Relaxed point defects in Mg2Co3Si (P63/mmc)

Each is one defect in a periodic cell, named by the atoms that it adds and removes. Nearby atoms may have rearranged, and its site needn't be the most stable one. Unless it was free, the lattice is the bulk crystal's, which may come from another functional.

One Mg vacancy (Co48Mg31Si16, net moment 0.1 μB), relaxed in r2SCAN:
95
Lattice="4.8724 8.4392 0 4.8724 -8.4392 0 0 0 -15.4358" pbc="T T T"
Si 4.872 -8.386 -15.425
Si 2.482 -4.246 -15.425
Si 7.262 -4.246 -15.425
Si 4.872 0 -15.427
Mg 2.441 -1.404 -14.946
Mg 7.304 -1.404 -14.946
Mg 4.872 2.808 -14.946
Co 3.671 -3.482 -13.499
Co 6.074 -3.482 -13.499
Co 4.872 -1.446 -13.504
Co 1.256 0.701 -13.499
Co 3.62 0.723 -13.504
Co 6.125 0.723 -13.504
Co 8.488 0.701 -13.499
Co 2.458 2.781 -13.499
Co 7.287 2.781 -13.499
Co 3.686 4.941 -13.508
Co 6.059 4.941 -13.508
Co 4.872 6.996 -13.508
Mg 4.872 -5.626 -12.258
Mg 2.438 -1.406 -12.064
Mg 7.307 -1.406 -12.064
Mg 4.872 2.811 -12.064
Si 4.872 -8.427 -11.578
Si 2.447 -4.226 -11.578
Si 7.298 -4.226 -11.578
Si 4.872 0 -11.581
Mg 4.872 -2.825 -11.083
Mg 2.426 1.412 -11.083
Mg 7.319 1.412 -11.083
Mg 4.872 5.626 -11.08
Co 4.872 -6.992 -9.655
Co 3.689 -4.943 -9.655
Co 6.055 -4.943 -9.655
Co 2.438 -2.78 -9.649
Co 7.307 -2.78 -9.649
Co 1.247 -0.719 -9.649
Co 3.626 -0.719 -9.646
Co 6.119 -0.719 -9.646
Co 8.497 -0.719 -9.649
Co 4.872 1.439 -9.646
Co 3.682 3.499 -9.649
Co 6.063 3.499 -9.649
Mg 4.872 -2.813 -8.214
Mg 2.437 1.406 -8.214
Mg 7.308 1.406 -8.214
Mg 4.872 5.626 -8.215
Si 2.437 -4.22 -7.72
Si 0 0.001 -7.72
Si 4.872 0 -7.712
Si 2.436 4.219 -7.72
Mg 4.872 -5.626 -7.226
Mg 2.436 -1.407 -7.22
Mg 7.309 -1.407 -7.22
Mg 4.872 2.813 -7.22
Co 3.685 -3.499 -5.788
Co 6.06 -3.499 -5.788
Co 4.872 -1.442 -5.783
Co 1.248 0.721 -5.788
Co 3.624 0.721 -5.783
Co 6.121 0.721 -5.783
Co 8.496 0.721 -5.788
Co 2.436 2.778 -5.788
Co 7.309 2.778 -5.788
Co 3.685 4.941 -5.788
Co 6.06 4.941 -5.788
Co 4.872 6.997 -5.788
Mg 4.872 -5.626 -4.359
Mg 2.437 -1.406 -4.349
Mg 7.307 -1.406 -4.349
Mg 4.872 2.812 -4.349
Si 4.872 0 -3.851
Si 2.442 4.223 -3.861
Si 7.303 4.223 -3.861
Si 4.872 8.433 -3.861
Mg 4.872 -2.811 -3.352
Mg 2.438 1.405 -3.352
Mg 7.306 1.405 -3.352
Mg 4.872 5.626 -3.357
Co 4.872 -6.992 -1.952
Co 3.689 -4.943 -1.952
Co 6.055 -4.943 -1.952
Co 2.438 -2.783 -1.92
Co 7.307 -2.783 -1.92
Co 1.245 -0.717 -1.92
Co 3.624 -0.721 -1.916
Co 6.12 -0.721 -1.916
Co 8.5 -0.717 -1.92
Co 4.872 1.441 -1.916
Co 3.679 3.5 -1.92
Co 6.065 3.5 -1.92
Mg 4.872 -2.909 -0.458
Mg 2.353 1.455 -0.458
Mg 7.392 1.455 -0.458
Mg 4.872 5.626 -0.487

One Co vacancy (Co47Mg32Si16, net moment 1.5 μB), relaxed in r2SCAN:
95
Lattice="4.8724 8.4392 0 4.8724 -8.4392 0 0 0 -15.4358" pbc="T T T"
Si 4.882 -8.407 -15.431
Si 4.862 0.032 -15.431
Si 7.309 4.214 -15.427
Mg 2.436 -1.44 -14.95
Mg 4.88 -5.623 -14.937
Mg 7.309 -1.376 -14.948
Mg 4.865 2.816 -14.937
Co 3.706 -3.539 -13.506
Co 6.118 -3.505 -13.506
Co 4.87 -1.469 -13.506
Co 1.289 0.568 -13.506
Co 3.583 0.568 -13.506
Co 6.115 0.707 -13.506
Co 8.502 0.707 -13.506
Co 7.309 2.77 -13.506
Co 3.627 4.934 -13.506
Co 6.039 4.9 -13.506
Co 4.875 6.97 -13.506
Mg 4.88 -5.623 -12.076
Mg 2.436 -1.44 -12.062
Mg 7.309 -1.376 -12.065
Mg 4.865 2.816 -12.076
Si 4.882 -8.407 -11.582
Si 7.309 -4.157 -11.577
Si 4.862 0.032 -11.582
Si 7.309 4.214 -11.586
Mg 4.872 -2.82 -11.08
Mg 2.436 1.385 -11.107
Mg 7.309 1.413 -11.086
Mg 4.873 5.62 -11.08
Co 6.065 -4.946 -9.67
Co 6.113 -0.711 -9.65
Co 8.504 -0.711 -9.65
Co 3.679 3.493 -9.67
Co 4.874 -6.993 -9.649
Co 3.679 -4.938 -9.646
Co 2.436 -2.783 -9.648
Co 7.309 -2.755 -9.645
Co 1.243 -0.728 -9.643
Co 3.63 -0.728 -9.643
Co 4.871 1.446 -9.649
Co 6.066 3.501 -9.646
Mg 4.874 -2.81 -8.217
Mg 2.436 1.412 -8.225
Mg 7.309 1.413 -8.214
Mg 4.871 5.63 -8.217
Si 2.436 -4.22 -7.712
Si 7.309 -4.212 -7.74
Si 0.002 0.006 -7.715
Si 4.87 0.006 -7.715
Mg 4.876 -5.617 -7.225
Mg 2.436 -1.4 -7.222
Mg 7.309 -1.399 -7.223
Mg 4.868 2.822 -7.225
Co 3.683 -3.488 -5.788
Co 6.065 -3.49 -5.788
Co 4.872 -1.433 -5.788
Co 1.247 0.738 -5.788
Co 3.625 0.738 -5.788
Co 6.118 0.733 -5.788
Co 8.499 0.733 -5.788
Co 2.436 2.798 -5.788
Co 7.309 2.784 -5.788
Co 3.679 4.95 -5.788
Co 6.061 4.952 -5.788
Co 4.873 7.006 -5.788
Mg 4.876 -5.617 -4.351
Mg 2.436 -1.4 -4.355
Mg 7.309 -1.399 -4.354
Mg 4.868 2.822 -4.351
Si 2.436 -4.22 -3.864
Si 0.002 0.006 -3.862
Si 4.87 0.006 -3.862
Si 7.309 -4.212 -3.837
Mg 4.874 -2.81 -3.36
Mg 2.436 1.412 -3.352
Mg 7.309 1.413 -3.363
Mg 4.871 5.63 -3.36
Co 4.874 -6.993 -1.928
Co 3.679 -4.938 -1.931
Co 6.065 -4.946 -1.907
Co 2.436 -2.783 -1.929
Co 7.309 -2.755 -1.932
Co 1.243 -0.728 -1.934
Co 3.63 -0.728 -1.934
Co 6.113 -0.711 -1.927
Co 8.504 -0.711 -1.927
Co 4.871 1.446 -1.928
Co 3.679 3.493 -1.907
Co 6.066 3.501 -1.931
Mg 4.872 -2.82 -0.497
Mg 2.436 1.385 -0.47
Mg 7.309 1.413 -0.491
Mg 4.873 5.62 -0.497
Si 7.309 -4.157 0

One Si vacancy (Co48Mg32Si15), relaxed in r2SCAN:
95
Lattice="4.8724 8.4392 0 4.8724 -8.4392 0 0 0 -15.4358" pbc="T T T"
Mg 4.872 -5.656 -14.947
Mg 2.411 -1.392 -14.947
Mg 7.334 -1.392 -14.947
Mg 4.872 2.813 -14.94
Co 3.686 -3.498 -13.511
Co 6.059 -3.498 -13.511
Co 4.872 -1.443 -13.511
Co 1.217 0.703 -13.483
Co 3.613 0.715 -13.514
Co 6.131 0.715 -13.514
Co 8.528 0.703 -13.483
Co 2.426 2.772 -13.514
Co 7.319 2.772 -13.514
Co 3.685 4.952 -13.514
Co 6.06 4.952 -13.514
Co 4.872 7.034 -13.483
Mg 4.872 -5.617 -12.082
Mg 2.444 -1.411 -12.082
Mg 7.301 -1.411 -12.082
Mg 4.872 2.813 -12.083
Si 0 0 -11.557
Si 4.872 0.005 -11.591
Si 2.44 4.217 -11.591
Si 7.304 4.217 -11.591
Mg 4.872 -2.813 -11.087
Mg 2.447 1.413 -11.077
Mg 7.297 1.413 -11.077
Mg 4.872 5.613 -11.077
Co 4.872 -6.99 -9.657
Co 3.68 -4.941 -9.652
Co 6.065 -4.941 -9.652
Co 2.433 -2.782 -9.652
Co 7.311 -2.782 -9.652
Co 1.255 -0.725 -9.657
Co 3.626 -0.716 -9.652
Co 6.119 -0.716 -9.652
Co 8.49 -0.725 -9.657
Co 4.872 1.44 -9.646
Co 3.683 3.5 -9.646
Co 6.062 3.5 -9.646
Mg 4.872 -2.813 -8.218
Mg 2.434 1.405 -8.214
Mg 7.31 1.405 -8.214
Mg 4.872 5.628 -8.214
Si 2.436 -4.22 -7.718
Si 0 0 -7.718
Si 4.872 0 -7.718
Si 2.436 4.22 -7.718
Mg 4.872 -5.628 -7.222
Mg 2.434 -1.405 -7.222
Mg 7.31 -1.405 -7.222
Mg 4.872 2.813 -7.218
Co 3.683 -3.5 -5.79
Co 6.062 -3.5 -5.79
Co 4.872 -1.44 -5.79
Co 1.255 0.725 -5.779
Co 3.626 0.716 -5.784
Co 6.119 0.716 -5.784
Co 8.49 0.725 -5.779
Co 2.433 2.782 -5.784
Co 7.311 2.782 -5.784
Co 3.68 4.941 -5.784
Co 6.065 4.941 -5.784
Co 4.872 6.99 -5.779
Mg 4.872 -5.613 -4.359
Mg 2.447 -1.413 -4.359
Mg 7.297 -1.413 -4.359
Mg 4.872 2.813 -4.349
Si 0 0 -3.879
Si 2.44 -4.217 -3.845
Si 7.304 -4.217 -3.845
Si 4.872 -0.005 -3.845
Mg 4.872 -2.813 -3.353
Mg 2.444 1.411 -3.354
Mg 7.301 1.411 -3.354
Mg 4.872 5.617 -3.354
Co 4.872 -7.034 -1.952
Co 1.217 -0.703 -1.952
Co 8.528 -0.703 -1.952
Co 3.685 -4.952 -1.922
Co 6.06 -4.952 -1.922
Co 2.426 -2.772 -1.922
Co 7.319 -2.772 -1.922
Co 3.613 -0.715 -1.922
Co 6.131 -0.715 -1.922
Co 4.872 1.443 -1.925
Co 3.686 3.498 -1.925
Co 6.059 3.498 -1.925
Mg 4.872 -2.813 -0.496
Mg 2.411 1.392 -0.489
Mg 7.334 1.392 -0.489
Mg 4.872 5.656 -0.489
Si 2.436 -4.22 0
Si 4.872 0 0
Si 2.436 4.22 0
